Relaxed crystal structures

Nb2NiIr5 (P4/mmm), relaxed in r2SCAN:
{"group": "P4/mmm", "cell": {"a": 3.894, "c": 7.61}, "sites": [["Nb", "1a", 0, 0, 0], ["Nb", "1b", 0, 0, 0.5], ["Ni", "1c", 0.5, 0.5, 0], ["Ir", "1d", 0.5, 0.5, 0.5], ["Ir", "4i", 0, 0.5, 0.2452]]}

Nb2NiOs5 (Amm2), relaxed in r2SCAN:
{"group": "Amm2", "cell": {"a": 4.4, "b": 5.505, "c": 9.587}, "sites": [["Nb", "2a", 0, 0, 0], ["Ni", "2a", 0, 0, 0.5065], ["Os", "4d", 0, 0.2475, 0.2436], ["Nb", "2b", 0.5, 0, 0.3367], ["Os", "2b", 0.5, 0, 0.8331], ["Os", "4e", 0.5, 0.243, 0.5855]]}

Nb2Ni2Be15 (R-3m), relaxed in r2SCAN:
{"group": "R-3m", "cell": {"a": 7.425, "c": 10.846}, "sites": [["Nb", "6c", 0, 0, 0.345], ["Ni", "6c", 0, 0, 0.1073], ["Be", "9d", 0.5, 0, 0.5], ["Be", "18f", 0.2866, 0, 0], ["Be", "18h", 0.4982, 0.5018, 0.1555]]}

Nb2NiOs5 (P4/mmm), relaxed in r2SCAN:
{"group": "P4/mmm", "cell": {"a": 3.902, "c": 7.601}, "sites": [["Nb", "1a", 0, 0, 0], ["Nb", "1b", 0, 0, 0.5], ["Ni", "1c", 0.5, 0.5, 0], ["Os", "1d", 0.5, 0.5, 0.5], ["Os", "4i", 0, 0.5, 0.2453]]}

Nb2NiOs5 (Cmcm), relaxed in r2SCAN:
{"group": "Cmcm", "cell": {"a": 5.46, "b": 9.562, "c": 8.888}, "sites": [["Nb", "4a", 0, 0, 0], ["Os", "4b", 0, 0.5, 0], ["Os", "8d", 0.25, 0.25, 0], ["Nb", "4c", 0, 0.3382, 0.25], ["Ni", "4c", 0, 0.8277, 0.25], ["Os", "8g", 0.2528, 0.5899, 0.25]]}

Nb2NiOs5 (I4/mmm), relaxed in r2SCAN:
{"group": "I4/mmm", "cell": {"a": 3.887, "c": 30.687}, "sites": [["Os", "4c", 0, 0.5, 0], ["Nb", "4e", 0, 0, 0.0636], ["Os", "4e", 0, 0, 0.436], ["Os", "8g", 0, 0.5, 0.128], ["Nb", "4e", 0, 0, 0.1888], ["Os", "4e", 0, 0, 0.3076], ["Ni", "4d", 0, 0.5, 0.25]]}

Nb5Ni2Os11 (Cmmm), relaxed in r2SCAN:
{"group": "Cmmm", "cell": {"a": 3.912, "b": 34.487, "c": 3.908}, "sites": [["Nb", "2a", 0, 0, 0], ["Os", "2c", 0.5, 0, 0.5], ["Os", "4i", 0, 0.444, 0], ["Os", "4j", 0, 0.056, 0.5], ["Nb", "4i", 0, 0.1096, 0], ["Ni", "4j", 0, 0.3905, 0.5], ["Os", "4i", 0, 0.3358, 0], ["Os", "4j", 0, 0.1637, 0.5], ["Nb", "4i", 0, 0.2174, 0], ["Os", "4j", 0, 0.2804, 0.5]]}

Nb2NiOs5 (Pmmn), relaxed in r2SCAN:
{"group": "Pmmn", "origin": 1, "cell": {"a": 4.412, "b": 5.516, "c": 9.508}, "sites": [["Ni", "2a", 0, 0, 0.0871], ["Nb", "2b", 0, 0.5, 0.0815], ["Nb", "2a", 0, 0, 0.5839], ["Os", "2b", 0, 0.5, 0.5844], ["Os", "4e", 0, 0.2475, 0.326], ["Os", "4e", 0, 0.2549, 0.8351]]}

NbNiOs2 (P4/mmm), relaxed in r2SCAN:
{"group": "P4/mmm", "cell": {"a": 3.847, "c": 3.781}, "sites": [["Nb", "1a", 0, 0, 0], ["Ni", "1c", 0.5, 0.5, 0], ["Os", "2e", 0, 0.5, 0.5]]}

Nb3Ni2Os7 (P4/mmm), relaxed in r2SCAN:
{"group": "P4/mmm", "cell": {"a": 3.886, "c": 11.375}, "sites": [["Nb", "1a", 0, 0, 0], ["Os", "1c", 0.5, 0.5, 0], ["Os", "4i", 0, 0.5, 0.1707], ["Nb", "2g", 0, 0, 0.335], ["Ni", "2h", 0.5, 0.5, 0.3369], ["Os", "2e", 0, 0.5, 0.5]]}

Nb4Ni3Os9 (P4/mmm), relaxed in r2SCAN:
{"group": "P4/mmm", "cell": {"a": 3.875, "c": 15.164}, "sites": [["Nb", "1a", 0, 0, 0], ["Os", "1c", 0.5, 0.5, 0], ["Os", "4i", 0, 0.5, 0.1285], ["Nb", "2g", 0, 0, 0.252], ["Ni", "2h", 0.5, 0.5, 0.2533], ["Os", "4i", 0, 0.5, 0.3763], ["Nb", "1b", 0, 0, 0.5], ["Ni", "1d", 0.5, 0.5, 0.5]]}
